Relaxed structures from a DFT study of one Ca atom on free-standing monolayer h-BN with a 21.8° tilt boundary of pentagons and heptagons, with N-N bonds

They can include metastable forms and reference structures, such as a clean host or a free molecule. Learned potentials proposed many of the starting structures, and made any amorphous part.

A slab (B48CaN48), relaxed in r2SCAN+rVV10:
97
Lattice="13.253 0 0 0 19.338 0 0 0 14" pbc="T T F"
N 2.924 19.329 5.214
N 9.55 19.328 5.226
B 3.788 18.222 5.349
B 10.411 18.22 5.339
N 5.16 0.705 5.407
N 11.787 0.704 5.401
B 3.789 1.099 5.356
B 10.412 1.095 5.369
N 5.159 18.614 5.403
N 11.789 18.613 5.38
B 1.534 0.001 5.48
B 8.155 19.327 5.493
N 0.962 1.353 5.64
B 12.802 1.673 5.644
N 3.296 2.386 5.593
N 9.922 2.38 5.617
N 3.296 16.93 5.57
N 9.922 16.931 5.565
B 6.177 17.644 5.633
B 12.796 17.642 5.618
N 7.587 17.965 5.639
N 7.587 1.348 5.66
B 6.178 1.671 5.651
B 1.873 2.515 5.744
B 1.876 16.798 5.726
B 8.495 16.805 5.725
N 0.962 17.971 5.675
B 8.496 2.507 5.765
B 10.894 15.919 5.842
N 5.683 16.268 5.825
N 12.31 16.266 5.805
N 5.684 3.045 5.852
N 12.31 3.045 5.853
B 4.272 3.393 5.882
B 10.897 3.39 5.895
B 4.273 15.92 5.855
N 1.401 3.844 6.038
N 1.401 15.47 6.008
N 8.027 15.471 6.009
N 8.027 3.84 6.053
B 6.615 4.118 6.107
B 13.242 4.119 6.103
B 6.615 15.194 6.072
B 13.24 15.191 6.062
N 3.79 4.707 6.211
N 10.417 4.704 6.222
B 8.98 14.404 6.247
N 3.79 14.607 6.181
N 10.416 14.606 6.17
B 2.355 4.91 6.282
B 8.981 4.906 6.293
B 2.357 14.402 6.253
N 6.147 5.458 6.398
N 12.773 5.458 6.397
B 4.742 13.543 6.429
B 11.367 13.542 6.419
N 6.146 13.855 6.365
N 12.773 13.853 6.355
B 4.741 5.77 6.457
B 11.368 5.769 6.461
N 1.875 6.216 6.635
N 8.502 6.215 6.642
N 1.875 13.098 6.607
N 8.502 13.098 6.603
B 0.454 6.514 6.68
B 7.081 6.514 6.684
N 4.277 12.207 6.733
N 10.904 12.206 6.725
B 0.454 12.8 6.651
B 7.081 12.8 6.653
N 4.277 7.109 6.754
N 10.904 7.108 6.756
B 2.85 7.24 6.919
B 9.476 7.24 6.922
B 5.187 8.252 6.935
B 11.814 8.252 6.934
B 5.187 11.064 6.923
B 11.813 11.064 6.918
B 2.85 12.076 6.899
B 9.476 12.076 6.893
N 6.597 7.867 6.972
N 13.223 7.867 6.969
N 6.597 11.45 6.953
N 13.223 11.45 6.951
N 4.638 9.659 7.062
N 11.265 9.659 7.059
B 0.966 8.83 7.288
B 7.593 8.83 7.29
B 3.197 9.66 7.29
B 9.824 9.66 7.287
B 0.966 10.489 7.28
B 7.594 10.489 7.28
N 2.365 10.836 7.341
N 8.992 10.836 7.337
N 2.365 8.484 7.351
N 8.992 8.485 7.352
Ca 0.834 18.217 8.785

A slab (B48CaN48), relaxed in r2SCAN+rVV10:
97
Lattice="13.253 0 0 0 19.338 0 0 0 14" pbc="T T F"
N 2.924 19.326 5.487
N 9.56 19.325 5.539
B 3.788 1.094 5.627
B 3.788 18.216 5.602
N 5.16 0.701 5.668
B 10.406 1.097 5.705
B 10.407 18.211 5.673
N 5.16 18.609 5.652
N 3.298 16.923 5.815
N 9.923 16.916 5.821
N 11.78 18.609 5.842
B 1.532 19.323 5.753
B 8.151 19.323 5.763
N 11.779 0.696 5.864
N 0.965 1.349 5.922
N 7.588 1.347 5.909
B 6.177 1.669 5.905
N 3.298 2.382 5.867
N 9.923 2.388 5.882
B 6.177 17.636 5.872
N 0.965 17.957 5.895
N 7.588 17.958 5.88
B 12.819 1.681 5.988
B 1.876 2.512 6.022
B 8.492 2.511 6.02
B 1.877 16.792 5.973
B 8.493 16.793 5.967
B 12.819 17.622 5.953
N 5.685 3.044 6.113
N 12.314 3.05 6.135
B 4.273 15.912 6.092
B 10.9 15.903 6.098
N 5.685 16.259 6.058
N 12.314 16.251 6.074
B 4.273 3.391 6.152
B 10.9 3.397 6.165
N 8.028 15.458 6.238
N 1.404 3.842 6.318
N 8.027 3.843 6.303
B 6.615 15.183 6.303
B 13.248 15.176 6.314
N 1.404 15.459 6.255
B 6.615 4.118 6.366
B 13.248 4.125 6.379
N 3.793 14.597 6.417
N 10.419 14.59 6.409
N 3.793 4.704 6.484
N 10.419 4.709 6.481
B 2.358 14.393 6.494
B 8.982 14.392 6.483
B 2.358 4.908 6.561
B 8.982 4.909 6.553
N 6.149 13.844 6.6
N 12.777 13.839 6.601
N 6.148 5.457 6.663
N 12.777 5.462 6.667
B 4.743 5.768 6.728
B 11.371 5.772 6.73
B 4.743 13.534 6.668
B 11.371 13.529 6.666
N 8.504 13.088 6.845
N 1.879 6.214 6.916
N 8.504 6.214 6.908
B 0.458 12.788 6.902
B 7.083 12.791 6.896
N 1.878 13.088 6.852
B 0.458 6.514 6.959
B 7.082 6.512 6.952
N 4.28 7.106 7.029
N 10.906 7.108 7.029
N 4.28 12.199 6.981
N 10.906 12.197 6.98
B 9.478 12.069 7.147
B 2.853 7.238 7.2
B 9.478 7.238 7.196
N 6.599 7.864 7.244
B 5.19 8.249 7.207
B 11.817 8.25 7.211
B 5.19 11.059 7.179
B 11.816 11.057 7.182
N 6.599 11.444 7.207
N 13.227 11.442 7.213
B 2.853 12.069 7.152
N 13.227 7.865 7.251
N 4.64 9.655 7.33
N 11.267 9.655 7.333
B 7.595 10.486 7.546
N 2.369 8.481 7.636
N 8.994 8.481 7.631
B 0.971 8.827 7.572
B 7.595 8.827 7.564
B 3.2 9.657 7.564
B 9.825 9.657 7.562
B 0.97 10.486 7.553
N 2.369 10.833 7.607
N 8.994 10.833 7.603
Ca 11.555 19.292 8.513

A slab (B48CaN48), relaxed in r2SCAN+rVV10:
97
Lattice="13.253 0 0 0 19.338 0 0 0 14" pbc="T T F"
N 9.579 -0.002 5.541
N 2.942 19.336 5.488
B 3.807 1.107 5.61
B 3.807 18.229 5.622
N 5.179 0.714 5.658
B 10.426 1.111 5.684
B 10.426 18.225 5.697
N 5.179 18.622 5.665
B 1.552 -0.001 5.755
B 8.17 -0.001 5.765
N 11.799 0.713 5.848
N 3.317 2.399 5.83
N 9.942 2.405 5.839
N 0.984 1.365 5.904
N 7.607 1.363 5.889
B 6.196 1.685 5.882
N 3.317 16.939 5.855
N 9.942 16.933 5.867
B 6.196 17.652 5.899
N 0.984 17.973 5.917
N 7.607 17.974 5.903
N 11.799 18.625 5.857
B 12.838 1.699 5.962
B 1.896 2.53 5.986
B 8.512 2.529 5.982
B 1.895 16.809 6.01
B 8.512 16.81 6.008
B 12.838 17.64 5.979
N 5.704 3.062 6.073
N 12.333 3.07 6.091
B 4.292 3.409 6.108
B 10.919 3.417 6.116
B 4.292 15.93 6.138
B 10.919 15.923 6.148
N 5.704 16.277 6.101
N 12.333 16.27 6.12
N 1.423 3.861 6.271
N 8.047 3.863 6.256
B 0.014 4.145 6.331
B 6.634 4.138 6.32
N 1.423 15.479 6.303
N 8.047 15.477 6.288
N 3.812 4.724 6.435
N 10.438 4.73 6.428
B 0.014 15.195 6.363
B 6.634 15.202 6.352
B 2.377 4.928 6.512
B 9.001 4.929 6.502
B 2.377 14.412 6.545
B 9.001 14.411 6.536
N 3.812 14.617 6.469
N 10.438 14.611 6.463
N 6.168 5.477 6.617
N 12.796 5.482 6.618
N 6.168 13.863 6.649
B 4.763 5.787 6.684
B 11.39 5.791 6.683
B 11.39 13.549 6.714
B 4.763 13.553 6.715
N 12.796 13.858 6.651
N 1.898 6.233 6.869
N 8.523 6.233 6.862
B 0.477 6.533 6.917
B 7.101 6.53 6.912
B 0.477 12.806 6.945
B 7.101 12.809 6.94
N 1.898 13.107 6.901
N 8.523 13.106 6.894
N 4.299 7.123 6.995
N 10.925 7.125 6.993
N 4.299 12.216 7.019
N 10.925 12.213 7.017
B 2.872 7.253 7.166
B 9.497 7.253 7.161
N 6.618 7.878 7.219
N 13.246 7.88 7.224
B 5.209 8.263 7.188
B 11.836 8.265 7.19
B 5.209 11.073 7.202
B 11.836 11.072 7.204
N 6.618 11.458 7.236
N 13.246 11.457 7.242
B 2.872 12.084 7.189
B 9.497 12.084 7.185
N 4.659 9.668 7.332
N 11.285 9.668 7.333
N 2.388 8.491 7.617
N 9.013 8.491 7.612
B 0.989 8.838 7.559
B 7.614 8.837 7.553
B 3.219 9.667 7.565
B 9.845 9.667 7.563
B 0.99 10.496 7.568
B 7.614 10.497 7.561
N 2.388 10.843 7.63
N 9.013 10.843 7.625
Ca 11.579 0.012 8.512

A slab (B48CaN48), relaxed in r2SCAN+rVV10:
97
Lattice="13.253 0 0 0 19.338 0 0 0 14" pbc="T T F"
Ca 2.78 0.051 4.497
N 2.918 19.331 7.297
N 9.548 19.329 7.369
B 3.788 1.1 7.516
B 10.411 1.095 7.518
B 3.789 18.216 7.479
B 10.411 18.221 7.485
N 11.784 18.613 7.547
N 5.154 0.702 7.575
N 11.784 0.702 7.568
N 5.154 18.613 7.552
B 1.52 19.326 7.64
B 8.154 19.326 7.63
N 3.293 16.935 7.722
N 9.919 16.929 7.7
N 0.961 1.341 7.823
N 7.584 1.347 7.809
B 6.178 1.67 7.812
B 12.799 1.667 7.812
N 3.293 2.373 7.796
N 9.919 2.38 7.77
B 6.178 17.64 7.766
B 12.799 17.643 7.768
N 0.961 17.968 7.786
N 7.584 17.963 7.772
B 1.867 2.505 7.932
B 8.494 2.506 7.916
N 12.308 16.267 7.949
B 1.867 16.803 7.864
B 8.494 16.802 7.851
N 5.681 3.039 8.03
N 12.308 3.039 8.023
B 4.27 15.92 7.988
B 10.894 15.919 7.973
N 5.681 16.267 7.954
B 4.27 3.385 8.073
B 10.895 3.387 8.054
N 1.398 15.47 8.138
N 8.024 15.467 8.128
N 1.398 3.834 8.225
N 8.024 3.837 8.214
B 6.614 15.19 8.19
B 13.238 15.191 8.191
B 6.614 4.114 8.275
B 13.238 4.112 8.275
N 3.788 14.605 8.305
N 10.414 14.602 8.292
N 3.788 4.697 8.399
N 10.414 4.7 8.384
B 2.352 14.402 8.373
B 8.978 14.399 8.363
B 2.352 4.901 8.464
B 8.978 4.903 8.453
B 4.739 13.54 8.546
B 11.365 13.539 8.539
N 6.144 13.85 8.481
N 12.771 13.851 8.479
N 6.144 5.453 8.569
N 12.771 5.453 8.565
B 4.739 5.764 8.631
B 11.365 5.765 8.622
N 1.873 13.095 8.723
N 8.499 13.093 8.718
N 1.873 6.21 8.809
N 8.499 6.212 8.804
B 0.451 6.509 8.845
B 7.078 6.51 8.845
N 10.901 12.203 8.848
B 0.451 12.797 8.769
B 7.078 12.796 8.769
N 4.275 7.104 8.919
N 10.901 7.105 8.913
N 4.275 12.203 8.852
B 5.184 11.062 9.048
B 11.811 11.062 9.045
B 2.847 12.073 9.016
B 9.474 12.073 9.013
B 2.847 7.237 9.082
B 9.474 7.238 9.078
N 6.594 7.864 9.127
N 13.221 7.864 9.125
B 5.185 8.25 9.086
B 11.811 8.25 9.083
N 6.594 11.447 9.077
N 13.221 11.448 9.075
N 4.635 9.657 9.2
N 11.262 9.658 9.198
B 0.964 8.83 9.434
B 7.591 8.83 9.435
B 3.194 9.66 9.426
B 9.821 9.66 9.426
B 0.964 10.489 9.408
B 7.591 10.489 9.41
N 2.362 8.485 9.502
N 8.99 8.485 9.503
N 2.362 10.836 9.464
N 8.989 10.836 9.465

A slab (B48CaN48), relaxed in r2SCAN+rVV10:
97
Lattice="13.253 0 0 0 19.338 0 0 0 14" pbc="T T F"
Ca 12.131 0.003 4.671
N 2.94 0 7.225
N 9.563 0 7.205
N 11.81 0.722 7.269
B 10.419 1.112 7.3
B 10.419 18.226 7.3
N 11.81 18.616 7.268
N 5.175 0.714 7.402
B 3.802 1.107 7.352
B 3.802 18.231 7.351
N 5.175 18.624 7.401
B 1.546 0 7.468
B 8.165 0 7.481
N 0.974 1.36 7.641
N 7.602 1.359 7.641
B 6.191 1.682 7.632
B 12.829 1.693 7.601
N 3.31 2.394 7.587
N 9.937 2.389 7.581
N 3.311 16.944 7.585
N 9.937 16.949 7.581
B 12.828 17.645 7.6
B 6.191 17.657 7.632
N 0.974 17.977 7.639
N 7.602 17.98 7.641
B 1.888 2.523 7.736
B 8.509 2.518 7.735
B 1.888 16.815 7.733
B 8.509 16.821 7.736
N 5.699 3.056 7.832
N 12.326 3.052 7.823
N 5.699 16.282 7.831
N 12.326 16.286 7.822
B 4.286 3.403 7.863
B 10.912 3.401 7.856
B 4.286 15.934 7.861
B 10.912 15.937 7.855
N 1.416 3.853 8.021
N 8.043 3.85 8.023
N 1.416 15.485 8.019
N 8.043 15.488 8.024
B 0.006 4.13 8.075
B 6.63 4.129 8.079
B 0.006 15.208 8.074
B 6.63 15.209 8.078
N 3.805 4.718 8.189
N 10.433 4.713 8.187
N 3.805 14.62 8.186
N 10.433 14.625 8.187
B 2.37 4.921 8.258
B 8.996 4.917 8.258
B 2.37 14.417 8.255
B 8.996 14.421 8.258
N 6.162 5.47 8.369
N 12.789 5.468 8.369
B 4.757 5.782 8.43
B 11.383 5.779 8.428
B 4.757 13.556 8.428
B 11.383 13.559 8.427
N 6.162 13.868 8.369
N 12.789 13.87 8.367
N 1.89 6.227 8.609
N 8.518 6.225 8.608
N 1.89 13.11 8.607
N 8.518 13.113 8.608
B 0.47 6.525 8.652
B 7.096 6.525 8.652
N 4.293 7.12 8.729
N 10.92 7.118 8.725
N 4.293 12.218 8.727
N 10.92 12.221 8.725
B 0.47 12.813 8.65
B 7.096 12.814 8.652
B 9.492 7.25 8.889
B 2.865 7.251 8.893
N 6.613 7.877 8.945
N 13.239 7.877 8.944
B 5.203 8.263 8.911
B 11.829 8.262 8.907
B 5.203 11.076 8.911
B 11.829 11.076 8.907
N 6.613 11.461 8.945
N 13.239 11.461 8.943
B 2.865 12.087 8.891
B 9.492 12.088 8.889
N 4.654 9.669 9.045
N 11.28 9.669 9.039
N 2.38 8.494 9.329
N 9.008 8.493 9.324
B 0.982 8.839 9.265
B 7.609 8.839 9.264
B 3.213 9.669 9.271
B 9.84 9.669 9.265
B 0.982 10.499 9.264
B 7.609 10.499 9.263
N 2.38 10.845 9.327
N 9.008 10.845 9.323

A slab (B48CaN48), relaxed in r2SCAN+rVV10:
97
Lattice="13.253 0 0 0 19.338 0 0 0 14" pbc="T T F"
N 11.81 18.529 5.651
B 12.759 17.577 5.914
B 10.486 18.277 6.038
N 9.916 16.94 6.157
N 2.89 0.035 6.319
B 10.869 15.878 6.322
N 12.302 16.19 6.329
B 3.767 18.267 6.302
B 8.506 16.813 6.443
N 3.277 16.955 6.377
N 0.894 17.953 6.412
N 5.149 18.645 6.4
B 1.469 0.024 6.536
N 5.157 0.727 6.538
B 3.773 1.116 6.549
B 1.846 16.809 6.458
B 6.189 17.676 6.5
N 7.612 17.982 6.531
B 13.235 15.139 6.64
N 1.389 15.448 6.646
B 4.265 15.938 6.591
N 5.681 16.286 6.581
N 10.401 14.569 6.705
N 8.025 15.465 6.667
B 8.253 19.318 6.728
B 6.201 1.654 6.849
B 8.967 14.384 6.85
B 6.611 15.2 6.767
N 9.696 19.283 6.751
N 7.62 1.315 6.941
N 3.281 2.381 6.868
B 2.351 14.394 6.908
N 3.785 14.607 6.86
N 0.918 1.339 6.963
B 1.846 2.501 7.02
B 11.353 13.518 7.02
N 12.765 13.816 6.97
N 5.693 3.031 7.074
B 4.274 3.384 7.113
B 4.736 13.549 7.128
N 6.141 13.858 7.055
B 8.527 2.468 7.158
B 10.517 0.998 7.318
N 9.943 2.305 7.301
N 12.312 3.074 7.279
N 8.038 3.83 7.29
N 1.4 3.85 7.288
B 6.625 4.112 7.295
B 13.242 4.147 7.348
B 0.449 12.79 7.339
N 1.869 13.095 7.288
N 8.493 13.093 7.263
B 12.766 1.675 7.362
B 10.898 3.37 7.365
N 3.796 4.711 7.402
N 10.894 12.21 7.425
B 7.073 12.808 7.359
N 10.413 4.719 7.469
B 2.357 4.919 7.463
B 8.98 4.914 7.493
N 6.151 5.47 7.527
N 12.774 5.504 7.534
N 4.273 12.223 7.478
B 4.746 5.784 7.58
B 11.365 5.798 7.595
B 2.846 12.097 7.647
B 9.467 12.091 7.611
N 1.879 6.249 7.744
N 8.499 6.247 7.745
B 5.181 11.092 7.734
B 11.806 11.087 7.714
N 6.591 11.478 7.737
N 13.218 11.471 7.735
N 11.824 0.741 7.843
B 7.08 6.541 7.763
B 0.457 6.558 7.763
N 4.279 7.139 7.811
N 10.899 7.153 7.805
B 5.186 8.289 7.922
B 11.811 8.296 7.918
B 2.852 7.281 7.975
B 9.472 7.285 7.97
N 6.594 7.909 7.982
N 13.223 7.922 7.986
N 4.634 9.703 7.967
N 11.257 9.706 7.959
B 0.964 10.542 8.143
B 7.587 10.543 8.129
B 3.196 9.715 8.204
B 9.817 9.717 8.192
N 2.362 10.894 8.178
N 8.986 10.895 8.161
Ca 12.12 18.015 8.184
N 2.367 8.547 8.349
N 8.987 8.55 8.341
B 0.968 8.891 8.262
B 7.588 8.888 8.25

A slab (B48CaN48), relaxed in r2SCAN+rVV10:
97
Lattice="13.253 0 0 0 19.338 0 0 0 14" pbc="T T F"
Ca 12.996 19.298 4.905
N 11.785 1.275 6.047
N 11.788 18.027 6.1
B 10.462 1.205 6.568
B 10.464 18.112 6.615
N 9.637 19.326 6.566
B 12.717 1.89 6.887
N 2.914 19.333 6.907
N 5.164 0.711 7.046
B 3.789 1.105 6.991
N 0.906 1.394 6.986
B 12.718 17.438 6.958
N 0.907 17.937 7.04
B 3.789 18.227 7.036
B 1.488 19.334 7.014
B 8.263 19.333 7.046
N 5.164 18.621 7.074
N 3.291 2.403 7.154
N 3.29 16.936 7.244
N 7.628 1.334 7.273
B 6.21 1.659 7.279
N 9.94 2.348 7.287
B 1.854 2.537 7.253
B 1.855 16.802 7.341
B 6.21 17.68 7.333
N 7.628 18.002 7.316
N 9.941 16.992 7.37
B 8.528 2.483 7.466
N 5.697 3.038 7.489
B 4.281 3.397 7.485
B 8.529 16.859 7.543
N 12.305 3.091 7.606
B 10.884 3.374 7.647
N 1.399 3.855 7.644
B 4.281 15.948 7.589
N 5.697 16.307 7.581
N 12.306 16.256 7.71
N 8.039 3.81 7.813
B 6.629 4.101 7.8
B 13.243 4.132 7.849
N 3.797 4.712 7.823
N 1.4 15.492 7.757
B 10.885 15.972 7.75
B 2.359 4.914 7.914
N 3.797 14.638 7.941
B 6.629 15.247 7.902
N 8.039 15.538 7.914
N 10.411 4.677 8.047
B 2.36 14.435 8.031
B 13.243 15.217 7.962
B 8.979 4.881 8.082
N 6.154 5.449 8.078
B 4.75 5.771 8.101
N 12.778 5.456 8.201
B 4.75 13.577 8.206
N 6.155 13.899 8.182
B 8.979 14.467 8.19
N 10.411 14.673 8.161
B 11.366 5.747 8.277
N 1.883 6.215 8.314
N 12.779 13.893 8.316
N 8.5 6.201 8.399
B 0.46 6.517 8.422
B 7.082 6.506 8.39
N 4.284 7.112 8.401
N 1.884 13.132 8.425
B 11.367 13.601 8.383
N 10.906 7.097 8.55
N 4.285 12.232 8.485
B 0.461 12.829 8.522
B 7.082 12.839 8.48
N 8.5 13.145 8.499
B 2.858 7.242 8.58
B 5.192 8.256 8.604
N 10.906 12.245 8.63
B 9.473 7.231 8.674
N 6.598 7.866 8.652
N 13.229 7.871 8.714
B 11.814 8.25 8.71
N 4.647 9.668 8.748
B 5.193 11.083 8.651
N 6.598 11.473 8.71
B 2.859 12.098 8.665
N 11.267 9.667 8.844
B 11.815 11.088 8.758
N 13.229 11.468 8.78
B 9.473 12.108 8.752
N 2.378 8.487 9.02
B 0.979 8.835 9.002
B 7.588 8.835 8.973
B 3.208 9.665 8.978
B 9.82 9.665 9.032
B 0.98 10.494 9.035
B 7.589 10.496 9.002
N 8.984 8.491 9.052
N 2.379 10.841 9.069
N 8.984 10.839 9.095
